Relaxed structures: amorphous SiO2/HfO2 with an oxide layer of 50% Nd and 50% Ra

Each slab has the added oxide between SiO2 below and HfO2 above. Learned potentials melted, quenched and relaxed it. DFT then relaxed only its middle, for up to 12 steps.

A slab (Hf24Nd4O106Ra4Si24), relaxed in r2SCAN:
162
Lattice="10.5 0 0 0 10.5 0 0 0 30" pbc="T T F"
O 7.549 8.555 5.393
O 10.416 8.448 5.53
O 9.002 6.321 5.574
O 5.518 10.246 5.737
O 6.22 2.295 5.924
Si 8.935 7.883 5.934
O 3.552 1.296 6.034
O 8.865 1.651 6.117
O 2.268 9.375 6.146
O 2.024 6.709 6.187
O 0.997 1.225 6.263
O 0.493 4.634 6.332
Si 5.123 1.172 6.415
O 8.237 4.099 6.384
Si 1.264 8.144 6.433
Si 6.49 9.203 6.472
Si 7.66 2.62 6.636
Si 9.44 5.14 6.602
Si 2.34 0.419 6.668
Si 10.136 1.412 7.088
Si 1.809 5.321 7.053
O 5.609 8.139 7.327
O 3.163 4.462 7.355
O 8.773 8.165 7.542
O 7.305 10.165 7.52
O 9.89 0.076 7.966
O 0.75 8.021 7.982
O 5.156 1.197 8.052
O 10.246 2.674 8.116
O 9.471 5.821 8.08
O 7.465 2.416 8.241
Si 8.641 9.618 8.244
O 2.434 0.303 8.278
O 1.423 5.681 8.606
Si 4.047 4.688 8.747
O 5.323 3.706 8.753
O 4.529 6.225 8.759
Si 0.167 6.698 8.779
Si 5.025 7.752 8.803
Si 6.013 2.256 8.949
O 3.753 8.69 9.22
Si 3.027 10.075 9.605
Si 10.109 2.89 9.792
O 6.29 7.679 9.772
O 8.401 9.4 9.8
O 3.184 4.487 10.039
Nd 7.808 6 10.112
O 9.067 4.051 10.195
O 10.004 6.978 10.195
O 9.672 1.428 10.405
O 4.103 0.444 10.452
O 6.274 1.735 10.455
O 1.1 3.098 10.476
O 1.85 9.818 10.676
Si 2.135 4.139 11.204
Si 5.433 0.644 11.325
Si 7.839 9.169 11.285
O 6.302 9.753 11.539
O 7.942 7.654 11.871
Si 9.637 1.006 11.966
O 1.254 5.17 12.061
O 8.814 10.11 12.195
O 3.275 3.629 12.305
O 6.001 4.068 12.295
O 4.513 6.178 12.273
Si 1.659 9.956 12.286
O 0.642 0.723 12.569
Nd 10.298 6.806 12.574
O 5.144 1.156 12.815
O 8.95 2.174 12.797
Si 4.536 4.653 12.797
O 1.026 8.617 12.861
O 3.019 10.282 13.115
Hf 7.5 3.356 13.408
Nd 5.491 7.852 13.39
O 8.542 4.999 13.853
Si 4.15 0.582 14.014
O 4.361 4.643 14.411
Ra 1.483 3.367 14.564
O 9.542 7.167 14.721
O 6.857 6.836 14.824
O 6.704 2.539 14.865
O 4.956 9.97 14.898
O 3.599 1.715 14.986
Si 8.319 6.157 15.06
O 4.005 7.526 15.077
Ra 0.054 9.58 15.384
O 10.25 1.821 15.638
Hf 4.292 5.841 16.094
Nd 5.294 2.501 16.536
O 8.497 5.468 16.526
Hf 4.064 9.007 16.63
O 2.74 4.72 16.666
O 5.809 4.766 16.703
O 2.266 9.406 16.654
Hf 9.568 1.832 17.418
O 7.561 2.168 17.446
O 4.498 7.242 17.663
O 9.96 10.474 17.759
Hf 7.301 5.022 18.061
O 4.448 10.392 18.146
O 0.33 3.324 18.255
Hf 1.911 4.611 18.471
O 1.326 6.554 18.468
O 5.799 3.464 18.776
O 6.89 6.749 18.802
O 3.057 2.999 19.055
Ra 1.75 0.177 19.174
O 6.843 0.114 19.256
Hf 7.225 2.084 19.439
O 8.294 4.042 19.521
O 9.104 1.641 19.682
O 3.446 5.504 19.763
Hf 5.101 6.935 19.783
Ra 8.729 8.857 19.888
O 3.521 8.347 19.978
Hf 5.107 10.235 20.037
Hf 1.919 7.071 20.236
Hf 10.125 3.347 20.289
Hf 4.462 3.676 20.267
O 0.853 5.047 20.588
O 5.498 1.742 20.686
O 5.749 5.221 20.737
O 0.774 8.582 20.678
O 6.009 8.57 20.684
O 0.858 1.926 20.805
O 9.809 3.435 22.346
O 9.81 6.927 22.345
O 9.813 10.427 22.345
O 4.557 3.432 22.356
O 4.559 6.929 22.355
O 4.562 10.428 22.354
O 1.837 3.423 22.547
O 1.837 6.923 22.549
O 1.84 10.424 22.544
O 7.087 10.426 22.546
O 7.084 3.428 22.55
O 7.086 6.926 22.551
Hf 0.727 1.673 22.829
Hf 5.974 1.676 22.839
Hf 0.724 5.174 22.832
Hf 5.972 5.177 22.841
Hf 0.727 8.672 22.83
Hf 5.975 8.677 22.839
Hf 3.308 3.422 23.94
Hf 8.562 3.427 23.933
Hf 3.309 6.922 23.94
Hf 8.563 6.925 23.934
Hf 3.309 10.422 23.937
Hf 8.563 10.425 23.931
O 4.605 1.676 24.311
O 9.857 1.679 24.299
O 4.603 5.177 24.314
O 9.856 5.179 24.306
O 4.605 8.675 24.31
O 9.857 8.675 24.302
O 2.163 1.671 24.361
O 7.418 1.675 24.36
O 2.162 5.171 24.362
O 7.415 5.176 24.364
O 2.163 8.674 24.361
O 7.417 8.678 24.362

A slab (Hf24Nd4O106Ra4Si24), relaxed in r2SCAN:
162
Lattice="10.5 0 0 0 10.5 0 0 0 30" pbc="T T F"
O 5.884 4.93 5.347
O 6.747 2.186 5.434
O 7.482 9.965 5.5
O 4.007 6.961 5.632
O 6.456 7.503 5.645
O 4.28 2.982 5.796
O 2.08 8.963 5.84
O 2.395 1.121 5.915
Si 5.82 3.424 6.003
O 1.711 3.65 6
O 1.597 6.34 5.969
Si 5.43 6.338 6.075
Si 7.099 0.85 6.3
Si 2.645 7.499 6.321
Si 7.484 8.54 6.311
Si 2.865 2.581 6.436
O 9.919 5.189 6.419
O 8.898 7.745 6.358
Si 1.023 4.974 6.611
Si 1.762 10.338 6.67
O 0.201 0.15 7
O 5.765 0.5 7.2
Si 9.241 6.435 7.248
O 8.332 1.097 7.32
O 6.34 3.605 7.544
O 5.428 6.012 7.69
O 7.943 5.783 7.94
O 2.886 7.628 7.926
O 7.07 8.876 7.859
O 3.097 2.569 8.036
Si 9.657 0.679 8.13
O 2.472 10.2 8.114
O 1.308 4.886 8.213
Si 6.574 5.019 8.327
O 10.321 6.966 8.369
Si 6.027 9.979 8.45
Si 3.154 8.936 8.848
O 10.076 2.051 8.924
O 4.735 9.194 8.978
Si 0.731 5.963 9.278
O 9.08 10.201 9.285
Si 3.325 2.643 9.633
O 4.89 2.025 9.799
O 6.538 4.417 9.802
O 6.667 10.286 9.898
O 1.922 6.606 10.14
O 1.949 1.955 10.281
Si 6.257 2.862 10.322
O 2.447 8.995 10.303
O 7.6 1.997 10.398
O 3.581 4.049 10.428
O 10.271 5.269 10.365
Si 0.272 2.023 10.454
Si 8.185 0.384 10.589
O 9.893 0.874 11.19
Si 1.734 7.826 11.205
O 0.081 3.176 11.633
O 0.153 7.829 11.57
Si 4.536 4.471 11.732
O 5.017 5.98 11.674
Nd 6.205 7.98 11.672
O 5.759 3.322 11.815
Si 0.201 4.773 11.847
O 7.713 10.316 12.064
O 1.693 5.162 12.356
O 8.138 7.429 12.373
O 2.551 7.918 12.561
Si 9.664 7.268 12.816
O 9.815 5.574 12.959
O 3.779 3.925 13.103
Ra 5.492 1.04 13.253
O 4.918 8.469 13.477
Si 2.572 4.863 13.697
Ra 9.821 0.293 13.78
Si 3.483 7.79 13.887
O 10.162 8.086 14.092
O 3.362 6.178 14.247
O 1.723 4.133 14.836
O 8.725 2.485 15.081
O 2.845 8.512 15.16
O 5.695 1.889 15.61
Nd 10.04 4.26 15.829
O 0.818 10.396 15.996
O 9.403 6.375 16.119
Nd 0.75 7.99 16.222
Hf 7.433 2.136 16.557
Ra 3.531 3.357 16.905
Ra 4.336 9.614 17.047
O 6.965 8.584 17.069
O 8.844 0.774 17.241
O 7.935 3.793 17.443
Hf 0.398 0.988 17.521
O 0.547 3.006 17.55
Hf 8.266 7.003 17.6
O 1.452 5.584 17.658
O 9.595 8.683 17.787
O 6.402 0.945 18.136
O 2.408 0.946 18.184
O 6.711 6.024 18.34
O 4.442 7.398 18.323
Hf 7.865 9.802 18.332
O 1.733 8.158 18.456
O 9.428 5.716 18.953
Hf 2.75 6.54 18.965
O 5.63 3.729 19.164
O 2.775 4.256 19.307
Hf 0.607 4.425 19.276
Hf 7.601 4.43 19.416
O 0.06 0.526 19.484
O 7.931 8.06 19.516
O 9.404 3.3 19.82
Hf 5.884 7.343 19.779
O 5.668 9.513 19.925
Nd 10.482 8.071 19.996
Hf 2.242 0.9 20.147
Hf 5.933 1.014 20.076
O 8.031 0.202 20.198
O 4.086 1.849 20.333
Hf 4.34 4.127 20.529
O 1.299 6.119 20.478
O 4.244 6.115 20.476
Hf 9.387 1.554 20.745
O 1.277 2.537 20.758
O 7.213 2.525 20.816
O 6.93 5.832 20.815
O 1.757 9.607 20.843
O 0.246 0.835 22.404
O 5.498 0.832 22.406
O 0.242 4.322 22.414
O 5.493 4.321 22.408
O 0.245 7.821 22.403
O 5.496 7.822 22.401
O 2.771 0.825 22.595
O 8.021 0.828 22.602
O 2.767 4.321 22.608
O 8.018 4.325 22.611
O 2.767 7.819 22.592
O 8.018 7.826 22.599
Hf 1.651 2.572 22.894
Hf 6.903 2.576 22.896
Hf 1.65 6.069 22.893
Hf 6.903 6.074 22.89
Hf 1.655 9.572 22.881
Hf 6.905 9.576 22.889
Hf 4.237 0.821 23.985
Hf 9.49 0.826 23.989
Hf 4.238 4.32 23.991
Hf 9.487 4.324 23.997
Hf 4.236 7.819 23.98
Hf 9.487 7.825 23.986
O 0.279 9.576 24.348
O 0.279 2.571 24.368
O 3.087 2.567 24.42
O 5.527 2.574 24.365
O 8.339 2.574 24.424
O 0.277 6.077 24.365
O 3.088 6.075 24.417
O 5.526 6.073 24.357
O 8.337 6.08 24.419
O 3.088 9.57 24.406
O 5.526 9.573 24.353
O 8.34 9.575 24.417

A slab (Hf24Nd4O106Ra4Si24), relaxed in r2SCAN:
162
Lattice="10.5 0 0 0 10.5 0 0 0 30" pbc="T T F"
O 0.84 8.941 5.357
O 9.098 7.178 5.6
O 3.725 9.862 5.621
O 5.346 7.885 5.676
O 6.382 10.398 5.811
O 1.665 0.791 5.924
O 8.989 4.465 5.862
O 8.192 1.866 6.017
O 2.261 3.598 6.089
O 4.191 5.452 6.053
O 6.791 5.821 6.077
Si 9.937 8.491 6.136
Si 2.143 9.735 6.062
Si 5.168 9.394 6.244
O 8.937 9.77 6.226
Si 8.383 5.905 6.346
Si 7.77 0.373 6.525
Si 5.375 6.476 6.475
Si 1.586 2.216 6.686
Si 9.028 3.075 6.714
O 0.037 2.566 6.892
Si 2.922 4.879 6.88
O 1.899 6.135 7.119
O 2.336 8.826 7.423
O 10.449 7.977 7.591
Si 1.474 7.513 7.899
O 5.347 9.317 7.873
O 8.534 5.994 7.972
O 7.542 0.557 8.121
O 2.355 1.893 8.073
O 5.153 6.781 8.072
O 8.458 3.424 8.212
O 3.437 4.273 8.311
Si 5.214 8.133 8.988
Si 2.932 2.97 9.126
Si 8.52 4.809 9.082
Si 8.34 0.344 9.536
O 1.569 7.26 9.479
O 9.873 0.913 9.662
O 9.929 4.75 9.918
O 3.875 8.359 9.874
O 1.763 3.627 10.016
O 6.408 7.913 9.992
O 8.543 9.287 9.986
O 4.014 2.3 10.091
O 7.4 4.987 10.248
O 1.974 0.763 10.535
O 7.331 1.016 10.623
Si 2.616 7.697 10.628
Si 0.419 1.041 10.927
Si 0.491 4.025 10.88
Si 7.581 8.421 10.955
O 4.751 0.123 11.166
Si 3.469 1.177 11.164
O 3.185 6.361 11.368
O 0.053 2.562 11.511
O 8.256 7.111 11.597
Si 6.275 0.38 11.711
O 1.858 8.616 11.72
Si 7.645 5.582 11.768
O 0.995 5.029 12.082
O 6.908 9.396 12.084
O 0.033 0.05 12.153
O 3.21 1.661 12.632
O 8.762 4.756 12.585
Si 2.509 5.545 12.578
O 6.282 5.674 12.653
Si 0.862 9.282 12.892
O 6.326 1.338 12.971
O 3.343 4.39 13.31
O 10.217 8.316 13.473
Ra 8.672 2.37 13.652
O 2.153 6.569 13.819
O 1.824 9.839 14.037
Nd 10.061 6.128 14.067
Nd 4.644 2.401 14.163
Si 6.279 5.638 14.331
Nd 3.842 8.693 14.634
O 6.392 4.039 14.731
O 7.622 6.423 14.844
O 4.862 6.248 14.916
O 0.855 4.639 15.293
Hf 2.767 5.107 15.288
O 4.157 0.468 15.367
O 6.646 1.512 15.894
O 3.279 3.282 15.99
Ra 8.341 8.639 16.014
O 8.907 3.576 16.135
O 5.66 8.937 16.062
Ra 1.771 0.796 16.341
O 0.009 7.071 16.527
O 2.719 8.751 16.527
Hf 7.077 3.273 16.738
Hf 5.497 0.254 16.91
O 2.713 5.961 17.047
O 5.446 4.218 17.382
Nd 10.295 4.782 17.511
Hf 1.59 7.6 17.654
Ra 5.334 6.796 17.844
O 4.23 1.43 18.035
Hf 3.755 3.369 17.988
O 7.028 9.846 18.139
O 1.663 2.851 18.377
O 8.198 5.836 18.38
O 7.352 2.389 18.473
O 1.194 9.437 18.797
O 0.845 6.205 19.105
O 3.211 7.623 19.226
O 3.719 4.819 19.409
O 9.762 3.56 19.633
O 9.012 8.419 19.93
O 4.894 9.603 19.878
Hf 6.884 9.526 20.027
Hf 0.874 2.504 20.138
O 9.772 1.005 20.208
Hf 8.103 2.541 20.233
Hf 8.231 6.224 20.25
Hf 2.997 9.409 20.232
Hf 2.429 5.968 20.278
Hf 10.463 9.614 20.413
O 6.764 7.513 20.684
O 1.775 0.599 20.779
O 7.055 0.824 20.847
O 7.341 4.399 20.776
O 1.574 4.208 20.919
O 1.535 8.054 20.967
O 3.055 2.535 22.476
O 8.304 2.546 22.468
O 3.057 6.041 22.474
O 8.307 6.032 22.467
O 3.053 9.537 22.475
O 8.302 9.534 22.467
O 0.53 2.539 22.662
O 5.777 2.539 22.662
O 0.533 6.04 22.667
O 5.78 6.038 22.66
O 0.527 9.539 22.661
O 5.776 9.539 22.663
Hf 6.896 7.789 22.95
Hf 1.647 0.788 22.958
Hf 6.893 0.789 22.95
Hf 1.649 4.288 22.958
Hf 6.901 4.288 22.953
Hf 1.649 7.79 22.96
Hf 4.315 2.537 24.058
Hf 9.562 2.538 24.051
Hf 4.317 6.037 24.056
Hf 9.562 6.036 24.053
Hf 4.312 9.537 24.058
Hf 9.56 9.537 24.051
O 3.021 0.787 24.43
O 8.27 0.79 24.416
O 3.026 4.29 24.428
O 8.273 4.29 24.428
O 3.023 7.79 24.431
O 8.271 7.785 24.419
O 0.21 0.788 24.48
O 5.463 0.788 24.482
O 0.215 4.286 24.482
O 5.468 4.287 24.48
O 0.212 7.79 24.483
O 5.466 7.787 24.479

A slab (Hf24Nd4O106Ra4Si24), relaxed in r2SCAN:
162
Lattice="10.5 0 0 0 10.5 0 0 0 30" pbc="T T F"
O 9.739 0.756 5.288
O 1.187 9.284 5.417
O 9.006 8.667 5.615
O 8.738 3.546 5.714
O 8.251 6.157 5.699
Si 10.173 9.781 5.874
O 3.973 8.956 6.017
O 6.047 0.08 6.133
O 2.245 6.961 6.074
Si 9.345 2.083 6.198
O 5.645 2.652 6.224
O 3.972 4.904 6.223
O 6.487 8.022 6.286
Si 2.411 8.58 6.289
Si 8.047 7.609 6.413
Si 8.325 4.835 6.636
O 3.032 2.526 6.742
Si 5.438 9.182 6.692
Si 6.451 1.424 6.936
O 0.265 2.458 6.864
Si 4.377 3.445 6.856
Si 2.793 5.747 7.003
O 8.058 1.578 7.059
Si 1.647 2.975 7.497
O 1.712 4.614 7.474
O 6.914 4.845 7.483
O 10.213 9.863 7.495
O 9.506 5.06 7.749
O 2.159 9.079 7.825
O 8.411 7.379 8.021
O 3.34 6.514 8.315
O 5.422 9.258 8.335
O 4.755 3.789 8.416
O 0.404 7.352 8.418
Si 0.667 8.96 8.439
O 5.941 1.275 8.469
Si 9.608 6.411 8.647
O 1.731 2.239 8.926
Si 6.05 4.673 8.864
Si 5.19 0.101 9.328
O 5.637 6.115 9.319
O 3.65 0.633 9.628
Si 4.131 6.503 9.747
O 6.838 3.887 10.031
O 0.556 9.384 9.957
Si 2.506 1.633 10.206
O 9.528 6.194 10.236
O 3.268 5.504 10.676
O 4.626 7.668 10.811
O 5.835 10.467 10.768
O 9.371 0.801 10.879
O 2.971 2.932 11.078
O 1.55 0.796 11.237
Si 0.151 10.401 11.171
O 0.9 4.708 11.441
Si 7.122 4.345 11.549
Si 2.505 4.399 11.591
Si 9.974 5.468 11.617
O 8.778 4.322 11.757
Nd 7.462 0.902 11.93
O 6.465 5.787 11.867
Si 5.94 7.394 11.904
O 7.263 8.318 11.903
O 10.491 9.431 12.461
O 6.823 3.16 12.609
Ra 2.702 8.732 12.842
O 9.802 6.304 12.995
O 2.945 4.568 13.117
O 5.175 7.646 13.279
Nd 8.758 8.366 13.607
O 8.5 0.308 13.941
Nd 8.341 4.126 14.257
O 1.425 0.246 14.613
Si 2.961 5.061 14.672
O 2.838 6.679 14.73
Hf 10.03 0.63 15.216
O 6.978 5.607 15.177
O 9.758 2.661 15.338
O 3.773 9.531 15.313
O 4.384 4.696 15.421
Nd 5.126 7.282 15.479
O 1.87 4.291 15.578
Si 2.655 0.158 15.716
O 7.087 8.528 15.838
O 9.55 9.116 15.888
O 3.344 1.591 15.982
O 7.256 2.925 15.966
Ra 5.803 0.64 16.723
Hf 6.112 4.52 16.727
Si 8.353 8.452 16.862
Ra 1.387 7.27 17.035
Hf 2.987 3.411 17.099
O 1.875 10.172 17.055
O 9.722 0.962 17.18
Hf 8.864 2.885 17.297
O 8.925 7.029 17.353
O 5.394 6.192 17.622
O 4.938 3.14 17.658
O 7.727 4.526 17.982
O 2.946 5.105 18.072
O 10.261 4.034 18.265
O 7.859 9.296 18.256
O 2.117 2.407 18.622
O 7.825 1.786 18.687
O 0.216 9.435 18.81
Hf 1.843 0.423 18.905
O 3.83 0.048 18.973
Hf 9.103 5.673 19.016
Hf 9.183 0.376 19.077
Hf 4.279 5.931 19.328
O 0.412 6.579 19.341
O 3.029 7.573 19.325
O 0.148 1.463 19.875
O 5.515 7.601 19.936
Hf 0.577 3.506 20.178
Ra 5.498 2.339 20.276
O 8.695 7.251 20.276
Hf 7.177 8.551 20.302
Hf 3.95 9.019 20.266
Hf 0.111 8.21 20.351
O 5.313 4.875 20.625
O 9.344 4.539 20.667
O 1.994 9.742 20.704
O 2.052 4.561 20.77
O 8.961 9.763 20.751
O 5.778 10.006 20.756
O 0.307 3.361 22.385
O 3.832 3.362 22.387
O 7.32 3.359 22.39
O 0.322 8.612 22.383
O 3.841 8.613 22.38
O 7.332 8.611 22.385
O 0.323 0.639 22.576
O 3.827 0.641 22.574
O 7.325 0.641 22.583
O 0.324 5.887 22.583
O 3.829 5.888 22.584
O 7.325 5.89 22.589
Hf 2.074 4.781 22.867
Hf 5.577 4.775 22.876
Hf 9.071 4.775 22.874
Hf 2.076 10.03 22.86
Hf 5.578 10.026 22.864
Hf 9.073 10.025 22.866
Hf 0.319 2.113 23.968
Hf 3.824 2.111 23.969
Hf 7.322 2.112 23.976
Hf 0.328 7.364 23.969
Hf 3.832 7.366 23.968
Hf 7.33 7.366 23.975
O 2.066 3.411 24.335
O 2.083 8.664 24.332
O 5.582 8.663 24.343
O 9.078 8.662 24.346
O 2.072 0.971 24.386
O 5.569 0.966 24.391
O 9.074 0.966 24.393
O 5.571 3.409 24.353
O 9.065 3.409 24.351
O 2.078 6.224 24.392
O 5.577 6.221 24.4
O 9.081 6.219 24.398

A slab (Hf24Nd4O106Ra4Si24), relaxed in r2SCAN:
162
Lattice="10.5 0 0 0 10.5 0 0 0 30" pbc="T T F"
O 0.157 7.94 5.434
O 8.508 2.124 5.467
O 2.84 7.321 5.517
O 8 7.351 5.478
O 0.565 1.267 5.621
O 2.162 9.77 5.631
O 5.884 2.443 5.706
O 5.411 6.386 5.682
O 3.276 1.653 5.838
O 7.429 4.682 5.835
O 9.048 9.944 5.832
Si 1.643 8.293 6.014
Si 9.534 1 6.1
Si 7.337 3.072 6.14
Si 9.2 8.319 6.084
Si 1.981 0.748 6.247
Si 6.974 6.236 6.153
Si 3.934 6.487 6.376
O 3.195 5.057 6.601
Si 4.66 1.943 6.656
O 4.979 0.571 7.472
O 1.437 8.235 7.611
O 9.583 1.3 7.703
O 7.467 2.858 7.748
O 4.41 3.12 7.745
O 9.196 7.953 7.687
O 7.012 6.582 7.755
O 4.149 7.168 7.818
O 1.915 0.639 7.892
Si 3.121 4.091 7.889
O 1.792 3.168 8.021
O 7.395 0.229 8.318
Si 8.22 1.629 8.506
Si 5.835 0.018 8.725
Si 8.152 7.243 8.715
O 5.442 9.014 8.778
Si 1.863 1.843 8.984
Si 4.555 7.783 9.238
Si 1.59 8.171 9.2
O 3.271 4.939 9.321
O 8.702 5.874 9.428
O 0.731 6.821 9.558
O 3.095 8.132 9.803
O 3.156 1.708 9.931
O 7.738 8.223 9.888
O 0.626 1.716 10.037
O 8.456 1.761 10.064
O 5.605 0.707 10.204
O 0.993 9.309 10.193
O 5.435 7.165 10.448
Si 8.456 5.361 10.931
O 7.763 3.94 11.044
Si 3.155 5.03 10.98
Si 0.584 6.458 11.115
Si 6.83 7.703 11.162
Si 2.941 2.262 11.435
O 2.26 3.695 11.365
Si 8.229 2.48 11.484
O 10.018 5.269 11.511
Si 0.33 1.363 11.603
O 2.069 6.116 11.592
Si 5.563 1.107 11.765
O 7.59 6.395 11.786
Si 0.761 9.145 11.825
O 4.427 5.019 11.888
O 10.494 7.694 11.998
O 10.25 10.417 12.033
O 4.431 2.292 12.058
O 7.027 1.675 12.237
O 9.718 2.409 12.167
O 6.888 8.831 12.232
O 1.838 1.427 12.311
O 5.079 0.068 12.874
O 1.963 9.156 12.858
O 8.244 4.021 13.782
Nd 10.268 4.986 14.042
Nd 4.328 4.199 14.056
Nd 7.032 9.899 14.17
Nd 3.366 10.213 14.261
O 1.933 4.378 14.527
O 5.462 5.957 14.747
O 8.319 1.033 14.942
O 3.147 1.77 15.25
O 5.809 2.767 15.29
Hf 7.86 2.877 15.281
O 5.056 9.172 15.465
Hf 7.067 6.28 15.746
O 10.141 3.4 15.825
O 9.466 6.271 15.797
O 7.778 8.325 15.751
Hf 1.778 3.168 16.155
O 7.679 4.537 16.546
O 3.583 4.137 16.592
Ra 3.37 7 16.782
Hf 4.623 2.119 16.855
O 5.851 0.617 17.18
Hf 9.457 7.902 17.183
O 0.762 8.393 17.2
Hf 6.247 9.139 17.247
O 6.18 6.925 17.306
Hf 9.577 4.652 17.499
O 2.616 2.089 17.739
O 1.147 4.353 17.849
O 8.07 9.051 18.335
O 9.415 6.393 18.48
O 4.992 3.118 18.637
O 8.641 3.432 18.641
O 4.875 8.738 18.568
Hf 3.059 3.931 18.827
O 3.486 5.787 19.078
O 9.258 0.827 19.745
O 3.988 0.704 19.849
Ra 6.137 5.989 19.979
Ra 1.357 0.769 20.209
Ra 1.107 6.636 20.304
Hf 8.316 9.708 20.325
O 6.644 0.786 20.434
Hf 8.496 2.526 20.363
Hf 4.805 9.525 20.394
Hf 5.138 2.177 20.464
O 3.286 3.248 20.725
O 6.689 3.461 20.912
O 6.627 8.6 20.898
O 3.153 8.669 20.93
O 9.989 8.794 20.853
O 10.169 3.257 20.96
O 1.402 4.869 22.56
O 4.899 4.875 22.558
O 8.401 4.869 22.555
O 1.403 10.117 22.559
O 4.901 10.124 22.556
O 8.398 10.12 22.556
O 8.4 7.592 22.747
O 1.4 2.34 22.752
O 4.9 2.347 22.75
O 8.401 2.343 22.752
O 1.4 7.59 22.753
O 4.9 7.597 22.756
Hf 3.149 3.46 23.041
Hf 6.651 3.461 23.039
Hf 10.151 3.457 23.041
Hf 3.149 8.709 23.043
Hf 6.651 8.711 23.039
Hf 10.151 8.706 23.038
Hf 1.4 0.87 24.143
Hf 4.9 0.874 24.14
Hf 8.399 0.872 24.141
Hf 1.399 6.12 24.145
Hf 4.899 6.124 24.144
Hf 8.4 6.123 24.139
O 3.151 4.828 24.516
O 6.651 4.829 24.513
O 10.15 4.827 24.513
O 3.151 10.078 24.517
O 6.65 10.079 24.514
O 10.149 10.076 24.51
O 3.149 2.02 24.567
O 6.649 2.021 24.565
O 10.15 2.018 24.571
O 3.148 7.269 24.571
O 6.653 7.271 24.566
O 10.147 7.269 24.568

A slab (Hf24Nd4O106Ra4Si24), relaxed in r2SCAN:
162
Lattice="10.5 0 0 0 10.5 0 0 0 30" pbc="T T F"
O 2.934 7.616 5.231
O 2.021 5.082 5.385
O 2.283 10.496 5.599
O 10.009 3.853 5.75
O 4.697 5.555 5.789
Si 3.159 6.142 5.915
O 1.854 2.555 6.005
O 7.084 4.106 6.006
Si 2.674 8.983 6.113
Si 1.091 3.98 6.183
O 6.705 0.15 6.364
Si 2.622 1.268 6.583
O 4.266 1.364 6.571
Si 8.585 3.684 6.596
O 9.384 10.019 6.56
Si 6.032 5.204 6.679
O 4.204 9.258 6.691
O 8.49 2.088 6.94
O 6.965 6.523 6.933
O 1.292 8.655 6.945
Si 5.177 0.056 6.97
Si 8.154 0.487 7.091
O 9.471 7.399 7.163
Si 10.236 8.835 7.356
O 2.877 6.383 7.502
O 1.141 4.42 7.75
O 8.774 4.814 7.777
Si 8.352 6.4 7.795
O 2.164 1.002 8.143
O 5.543 4.683 8.153
O 5.476 10.496 8.533
Si 2.068 5.465 8.566
O 8.065 0.122 8.669
O 4.539 2.343 8.924
O 10.206 9.215 8.937
Si 4.681 3.921 9.225
O 3.237 4.556 9.215
O 7.897 6.66 9.287
Si 4.827 0.93 9.652
Si 2.184 1.243 9.77
Si 8.938 9.833 9.793
O 1.432 6.076 9.936
O 0.614 1.139 10.085
O 3.439 0.269 10.168
O 7.885 8.806 10.531
O 5.519 4.017 10.591
O 2.555 2.525 10.738
Si 7.774 7.167 10.8
O 5.854 1.304 10.868
O 9.219 0.15 11.193
Si 1.882 5.954 11.539
O 6.324 6.978 11.536
Si 10.498 1.126 11.612
Si 5.903 2.839 11.624
O 8.868 6.524 11.71
O 2.72 7.314 11.901
O 2.944 4.721 11.962
Si 3.015 3.101 12.174
O 7.299 2.996 12.274
O 9.973 2.421 12.381
O 1.245 0.579 12.501
Nd 6.725 10.055 12.472
O 4.579 2.737 12.598
O 0.708 5.632 12.579
O 4.535 9.36 12.557
Nd 8.984 4.525 12.779
Si 3.673 8.096 12.986
Si 6.304 6.911 13.207
O 2.254 2.614 13.513
O 4.698 6.937 13.599
O 7.138 8.217 13.674
O 6.943 5.564 13.825
Si 1.157 1.261 14.063
O 10.239 0.3 14.346
O 7.248 0.758 14.264
O 2.619 8.364 14.256
Ra 2.129 5.31 14.704
Hf 8.886 1.723 14.896
O 8.449 3.705 14.928
O 2.254 0.433 15.068
O 0.535 2.397 15.205
Ra 4.985 1.766 15.43
Ra 9.231 8.49 15.517
Si 2.813 9.431 15.493
O 4.37 9.62 15.818
Hf 7.217 5.13 15.904
O 0.024 5.972 15.972
O 6.915 7.031 16.318
O 8.859 1.034 16.686
O 5.859 4.101 16.831
O 1.946 8.914 16.783
Nd 0.951 1.371 17.269
Nd 5.709 8.711 17.439
O 8.39 4.851 17.524
O 3.227 1.99 17.568
Hf 10.336 5.232 17.732
O 8.017 9.011 18.002
O 5.999 0.633 18.096
Ra 3.552 4.553 18.328
O 0.704 3.46 18.403
O 1.554 6.275 18.518
O 4.274 7.183 18.483
Hf 8.06 0.652 18.634
Hf 2.543 8.193 18.691
O 10.175 0.18 18.815
O 8.326 2.555 18.87
O 3.576 9.876 18.875
Hf 7.131 4.066 19.026
Hf 4.254 1.212 19.104
O 9.649 6.489 19.145
O 6.622 6.131 19.291
Hf 8.052 7.635 19.431
O 5.389 3.18 19.628
O 1.036 8.356 19.995
O 6.189 8.714 20.03
O 2.4 1.711 20.422
Hf 0.768 3.007 20.54
Hf 5.193 6.995 20.517
O 7.714 0.407 20.641
Hf 0.821 6.276 20.566
Hf 0.041 9.946 20.631
O 2.228 4.776 20.672
O 3.268 7.655 20.799
O 9.005 8.518 20.818
O 7.515 4.113 20.986
O 10.135 4.709 21.014
O 4.83 1.158 21.059
O 10.226 1.45 21.2
O 4.856 5.331 21.702
Hf 6 10.149 21.668
Hf 5.839 3.239 21.788
O 7.32 6.655 22.019
O 5.325 8.066 22.327
O 1.798 9.874 22.325
O 9.809 9.849 22.449
O 1.433 3.23 22.451
O 1.652 6.49 22.465
Hf 3.009 1.238 22.587
Hf 8.615 1.095 22.739
O 6.74 1.79 22.694
O 4.058 3.056 22.74
Hf 8.648 4.918 22.705
O 9.695 6.708 22.703
Hf 2.952 4.851 22.765
Hf 3.24 8.275 22.774
O 9.304 3.014 22.944
O 4.236 10.199 23.012
Hf 8.311 8.218 23.11
O 7.308 10.011 23.108
O 6.739 4.431 23.485
Hf 5.866 6.295 23.564
O 3.87 6.441 23.825
Hf 0.616 9.948 24.038
Hf 0.44 3.063 24.145
Hf 0.555 6.601 24.164
O 1.828 1.28 24.25
O 9.824 1.098 24.432
O 1.909 8.326 24.404
O 1.821 4.705 24.473
O 9.845 4.889 24.485
O 7.141 7.421 24.515
O 9.882 8.358 24.589
